Relaxed structures: Fm-3m GeTe(110) on R-3m CuInO2(01-12)

3 cells of GeTe(110) on 4 of CuInO2(01-12), with [001] along [01-1-1]; the film is strained by +4.7% and +2.5% in the plane and −2.3% along its normal. The learned potential PET-MAD placed the film on the substrate, for up to three pairs of terminations. DFT then relaxed up to 6 Å on each side of the interface, with the rest of the substrate held and the rest of the film rigid, and the same atoms of each slab alone.

The interface (36 Cu, 33 Ge, 36 In, 72 O and 33 Te atoms), relaxed in r2SCAN+rVV10:
210
Lattice="0 6.0915 0 -13.1971 0 0 0 0 60.48" pbc="T T F"
O -9.898 0.641 7.493
O -6.599 0.641 7.493
O -3.299 0.641 7.493
O 0 0.641 7.493
In -11.548 1.771 8.094
In -8.248 1.771 8.094
In -4.949 1.771 8.094
In -1.65 1.771 8.094
Cu -9.897 5.005 8.089
Cu -6.598 5.005 8.089
Cu -3.299 5.005 8.089
Cu 0.001 5.005 8.089
O -9.897 3.211 8.517
O -6.598 3.211 8.517
O -3.299 3.211 8.517
O 0.001 3.211 8.517
O -11.548 1.597 10.242
O -8.248 1.597 10.242
O -4.949 1.597 10.242
O -1.65 1.597 10.242
In -9.898 2.924 10.705
In -6.599 2.924 10.705
In -3.3 2.924 10.705
In 0 2.924 10.705
Cu -11.545 5.954 10.805
Cu -8.246 5.954 10.805
Cu -4.947 5.954 10.805
Cu -1.647 5.954 10.805
O -11.548 4.205 11.299
O -8.248 4.205 11.299
O -4.949 4.205 11.299
O -1.65 4.205 11.299
O -9.898 2.47 12.852
O -6.599 2.47 12.852
O -3.299 2.47 12.852
O 0 2.47 12.852
Cu -9.898 0.731 13.425
Cu -6.599 0.731 13.425
Cu -3.299 0.731 13.425
Cu 0 0.731 13.425
In -11.547 3.776 13.425
In -8.248 3.776 13.425
In -4.949 3.776 13.425
In -1.65 3.776 13.425
O -9.898 5.083 13.998
O -6.599 5.083 13.998
O -3.299 5.083 13.998
O 0 5.083 13.998
O -11.547 3.364 15.566
O -8.248 3.364 15.566
O -4.949 3.364 15.566
O -1.65 3.364 15.566
Cu -11.547 1.624 16.139
Cu -8.248 1.624 16.139
Cu -4.949 1.624 16.139
Cu -1.65 1.624 16.139
In -9.898 4.67 16.139
In -6.599 4.67 16.139
In -3.299 4.67 16.139
In 0 4.67 16.139
O -11.547 5.976 16.712
O -8.248 5.976 16.712
O -4.949 5.976 16.712
O -1.65 5.976 16.712
O -9.898 4.257 18.28
O -6.599 4.257 18.28
O -3.299 4.257 18.28
O 0 4.257 18.28
Cu -9.898 2.518 18.853
Cu -6.599 2.518 18.853
Cu -3.299 2.518 18.853
Cu 0 2.518 18.853
In -11.547 5.563 18.853
In -8.248 5.563 18.853
In -4.949 5.563 18.853
In -1.65 5.563 18.853
O -9.898 0.778 19.425
O -6.599 0.778 19.425
O -3.299 0.778 19.425
O 0 0.778 19.425
O -11.547 5.151 20.994
O -8.248 5.151 20.994
O -4.949 5.151 20.994
O -1.65 5.151 20.994
In -9.898 0.365 21.567
In -6.599 0.365 21.567
In -3.299 0.365 21.567
In 0 0.365 21.567
Cu -11.547 3.411 21.567
Cu -8.248 3.411 21.567
Cu -4.949 3.411 21.567
Cu -1.65 3.411 21.567
O -11.547 1.672 22.139
O -8.248 1.672 22.139
O -4.949 1.672 22.139
O -1.65 1.672 22.139
O -9.898 6.044 23.708
O -6.599 6.044 23.708
O -3.299 6.044 23.708
O 0 6.044 23.708
In -11.547 1.259 24.281
In -8.248 1.259 24.281
In -4.949 1.259 24.281
In -1.65 1.259 24.281
Cu -9.898 4.304 24.281
Cu -6.599 4.304 24.281
Cu -3.299 4.304 24.281
Cu 0 4.304 24.281
O -9.898 2.565 24.853
O -6.599 2.565 24.853
O -3.299 2.565 24.853
O 0 2.565 24.853
O -8.258 0.836 26.422
O -4.948 0.818 26.406
O -1.639 0.837 26.422
O -11.547 0.887 26.419
In -6.594 2.131 26.997
In -3.303 2.131 26.997
In -9.888 2.193 26.967
In -0.009 2.194 26.966
Cu -8.243 5.199 27.05
Cu -4.948 5.174 27.007
Cu -11.547 5.261 27.033
Cu -1.655 5.2 27.05
O -11.546 3.512 27.546
O -8.244 3.446 27.606
O -4.948 3.425 27.568
O -1.653 3.447 27.607
O -6.586 1.617 29.106
O -3.309 1.618 29.106
O -13.135 1.738 29.076
O -9.958 1.737 29.078
Cu -13.069 6.045 29.514
Cu -10.025 6.045 29.517
Cu -6.61 5.927 29.565
Cu -3.284 5.927 29.565
In -8.209 2.926 29.744
In -1.686 2.926 29.745
In -4.948 3.016 29.723
In -11.546 3.071 29.652
O -6.63 4.229 30.216
O -3.265 4.23 30.217
O -13.132 4.365 30.281
O -9.96 4.364 30.284
Ge -9.362 4.73 32.169
Ge -0.525 4.731 32.168
Te -9.129 1.907 32.335
Te -0.754 1.908 32.332
Te -4.941 1.765 32.431
Ge -4.939 5.081 32.474
Te -11.541 4.886 33.99
Ge -7.064 2.06 34.286
Ge -2.816 2.057 34.287
Ge -11.539 1.604 34.379
Te -7 4.888 34.39
Te -2.882 4.883 34.389
Te -9.421 1.702 36.422
Te -0.459 1.695 36.424
Ge -4.94 5.013 36.354
Te -4.941 1.753 36.539
Ge -9.24 5.03 36.577
Ge -0.631 5.023 36.582
Ge -11.539 1.787 38.492
Ge -7.14 1.787 38.492
Ge -2.741 1.787 38.492
Te -11.539 4.832 38.492
Te -7.14 4.832 38.492
Te -2.741 4.832 38.492
Te -9.339 1.787 40.546
Te -4.94 1.787 40.546
Te -0.541 1.787 40.546
Ge -9.339 4.832 40.546
Ge -4.94 4.832 40.546
Ge -0.541 4.832 40.546
Ge -11.539 1.787 42.6
Ge -7.14 1.787 42.6
Ge -2.741 1.787 42.6
Te -11.539 4.832 42.6
Te -7.14 4.832 42.6
Te -2.741 4.832 42.6
Te -9.339 1.787 44.654
Te -4.94 1.787 44.654
Te -0.541 1.787 44.654
Ge -9.339 4.832 44.654
Ge -4.94 4.832 44.654
Ge -0.541 4.832 44.654
Ge -11.539 1.787 46.707
Ge -7.14 1.787 46.707
Ge -2.741 1.787 46.707
Te -11.539 4.832 46.707
Te -7.14 4.832 46.707
Te -2.741 4.832 46.707
Ge -9.339 5.087 48.63
Ge -4.94 5.087 48.63
Ge -0.541 5.087 48.63
Te -9.34 1.703 48.703
Te -4.941 1.703 48.703
Te -0.542 1.703 48.703
Te -11.533 4.756 50.949
Te -7.134 4.756 50.949
Te -2.735 4.756 50.949
Ge -11.531 1.902 51.135
Ge -7.132 1.902 51.135
Ge -2.733 1.902 51.135
Ge -9.335 5.061 52.717
Ge -4.936 5.061 52.717
Ge -0.537 5.061 52.717
Te -9.336 1.684 52.955
Te -4.938 1.684 52.955
Te -0.538 1.684 52.955

The slab of R-3m CuInO2(01-12) alone (36 Cu, 36 In and 72 O atoms), relaxed in r2SCAN+rVV10:
144
Lattice="0 6.0915 0 -13.1971 0 0 0 0 35.84" pbc="T T F"
O -9.898 0.641 6.559
O -6.599 0.641 6.559
O -3.299 0.641 6.559
O 0 0.641 6.559
In -11.548 1.771 7.16
In -8.248 1.771 7.16
In -4.949 1.771 7.16
In -1.65 1.771 7.16
Cu -9.897 5.005 7.156
Cu -6.598 5.005 7.156
Cu -3.299 5.005 7.156
Cu 0.001 5.005 7.156
O -9.897 3.211 7.582
O -6.598 3.211 7.582
O -3.299 3.211 7.582
O 0.001 3.211 7.582
O -11.548 1.597 9.308
O -8.248 1.597 9.308
O -4.949 1.597 9.308
O -1.65 1.597 9.308
In -9.898 2.924 9.771
In -6.599 2.924 9.771
In -3.3 2.924 9.771
In 0 2.924 9.771
Cu -11.545 5.954 9.871
Cu -8.246 5.954 9.871
Cu -4.947 5.954 9.871
Cu -1.647 5.954 9.871
O -11.548 4.205 10.365
O -8.248 4.205 10.365
O -4.949 4.205 10.365
O -1.65 4.205 10.365
O -9.898 2.47 11.918
O -6.599 2.47 11.918
O -3.299 2.47 11.918
O 0 2.47 11.918
Cu -9.898 0.731 12.491
Cu -6.599 0.731 12.491
Cu -3.299 0.731 12.491
Cu 0 0.731 12.491
In -11.547 3.776 12.491
In -8.248 3.776 12.491
In -4.949 3.776 12.491
In -1.65 3.776 12.491
O -9.898 5.083 13.063
O -6.599 5.083 13.063
O -3.299 5.083 13.063
O 0 5.083 13.063
O -11.547 3.364 14.632
O -8.248 3.364 14.632
O -4.949 3.364 14.632
O -1.65 3.364 14.632
Cu -11.547 1.624 15.205
Cu -8.248 1.624 15.205
Cu -4.949 1.624 15.205
Cu -1.65 1.624 15.205
In -9.898 4.67 15.205
In -6.599 4.67 15.205
In -3.299 4.67 15.205
In 0 4.67 15.205
O -11.547 5.976 15.778
O -8.248 5.976 15.778
O -4.949 5.976 15.778
O -1.65 5.976 15.778
O -9.898 4.257 17.346
O -6.599 4.257 17.346
O -3.299 4.257 17.346
O 0 4.257 17.346
Cu -9.898 2.518 17.919
Cu -6.599 2.518 17.919
Cu -3.299 2.518 17.919
Cu 0 2.518 17.919
In -11.547 5.563 17.919
In -8.248 5.563 17.919
In -4.949 5.563 17.919
In -1.65 5.563 17.919
O -9.898 0.778 18.491
O -6.599 0.778 18.491
O -3.299 0.778 18.491
O 0 0.778 18.491
O -11.547 5.151 20.06
O -8.248 5.151 20.06
O -4.949 5.151 20.06
O -1.65 5.151 20.06
In -9.898 0.365 20.633
In -6.599 0.365 20.633
In -3.299 0.365 20.633
In 0 0.365 20.633
Cu -11.547 3.411 20.633
Cu -8.248 3.411 20.633
Cu -4.949 3.411 20.633
Cu -1.65 3.411 20.633
O -11.547 1.672 21.205
O -8.248 1.672 21.205
O -4.949 1.672 21.205
O -1.65 1.672 21.205
O -9.898 6.044 22.774
O -6.599 6.044 22.774
O -3.299 6.044 22.774
O 0 6.044 22.774
In -11.547 1.259 23.347
In -8.248 1.259 23.347
In -4.949 1.259 23.347
In -1.65 1.259 23.347
Cu -9.898 4.304 23.347
Cu -6.599 4.304 23.347
Cu -3.299 4.304 23.347
Cu 0 4.304 23.347
O -9.898 2.565 23.919
O -6.599 2.565 23.919
O -3.299 2.565 23.919
O 0 2.565 23.919
O -11.548 0.837 25.481
O -8.248 0.837 25.481
O -4.949 0.837 25.481
O -1.65 0.837 25.481
Cu -11.547 5.176 25.969
Cu -8.249 5.176 25.969
Cu -4.949 5.176 25.969
Cu -1.65 5.176 25.969
In -9.898 2.12 26.064
In -6.599 2.12 26.064
In -3.3 2.12 26.064
In 0 2.12 26.064
O -11.548 3.444 26.536
O -8.249 3.444 26.536
O -4.949 3.444 26.536
O -1.65 3.444 26.536
O -9.898 1.833 28.261
O -6.599 1.832 28.261
O -3.3 1.832 28.261
O -0.001 1.833 28.261
Cu -9.898 0.043 28.69
Cu -6.599 0.043 28.69
Cu -3.3 0.043 28.69
Cu 0 0.043 28.69
In -11.548 3.274 28.674
In -8.249 3.274 28.674
In -4.949 3.274 28.674
In -1.65 3.274 28.674
O -9.898 4.405 29.274
O -6.599 4.405 29.274
O -3.3 4.405 29.274
O -0.001 4.405 29.274

The strained slab of Fm-3m GeTe(110) alone (33 Ge and 33 Te atoms), relaxed in r2SCAN+rVV10:
66
Lattice="0 6.0915 0 -13.1971 0 0 0 0 34.56" pbc="T T F"
Te -9.338 1.679 6.968
Te -4.939 1.679 6.968
Te -0.54 1.679 6.968
Ge -9.338 5.098 7.186
Ge -4.938 5.098 7.186
Ge -0.54 5.098 7.186
Ge -11.537 1.906 8.785
Ge -7.138 1.906 8.785
Ge -2.739 1.906 8.785
Te -11.537 4.767 8.96
Te -7.138 4.767 8.96
Te -2.739 4.767 8.96
Te -9.34 1.703 11.162
Te -4.941 1.703 11.162
Te -0.542 1.703 11.162
Ge -9.34 5.094 11.259
Ge -4.941 5.094 11.259
Ge -0.542 5.094 11.259
Ge -11.54 1.78 13.175
Ge -7.14 1.78 13.175
Ge -2.741 1.78 13.175
Te -11.54 4.825 13.175
Te -7.14 4.825 13.175
Te -2.741 4.825 13.175
Te -9.34 1.78 15.229
Te -4.941 1.78 15.229
Te -0.542 1.78 15.229
Ge -9.34 4.825 15.229
Ge -4.941 4.825 15.229
Ge -0.542 4.825 15.229
Ge -11.54 1.78 17.283
Ge -7.14 1.78 17.283
Ge -2.741 1.78 17.283
Te -11.54 4.825 17.283
Te -7.14 4.825 17.283
Te -2.741 4.825 17.283
Te -9.34 1.78 19.337
Te -4.941 1.78 19.337
Te -0.542 1.78 19.337
Ge -9.34 4.825 19.337
Ge -4.941 4.825 19.337
Ge -0.542 4.825 19.337
Ge -11.54 1.78 21.39
Ge -7.14 1.78 21.39
Ge -2.741 1.78 21.39
Te -11.54 4.825 21.39
Te -7.14 4.825 21.39
Te -2.741 4.825 21.39
Ge -9.34 5.08 23.313
Ge -4.941 5.08 23.313
Ge -0.542 5.08 23.313
Te -9.34 1.696 23.386
Te -4.941 1.696 23.386
Te -0.542 1.696 23.386
Te -11.534 4.749 25.631
Te -7.135 4.749 25.631
Te -2.736 4.749 25.631
Ge -11.532 1.895 25.818
Ge -7.133 1.895 25.818
Ge -2.734 1.895 25.818
Ge -9.336 5.055 27.4
Ge -4.937 5.055 27.4
Ge -0.538 5.055 27.4
Te -9.337 1.677 27.638
Te -4.938 1.677 27.638
Te -0.539 1.677 27.638
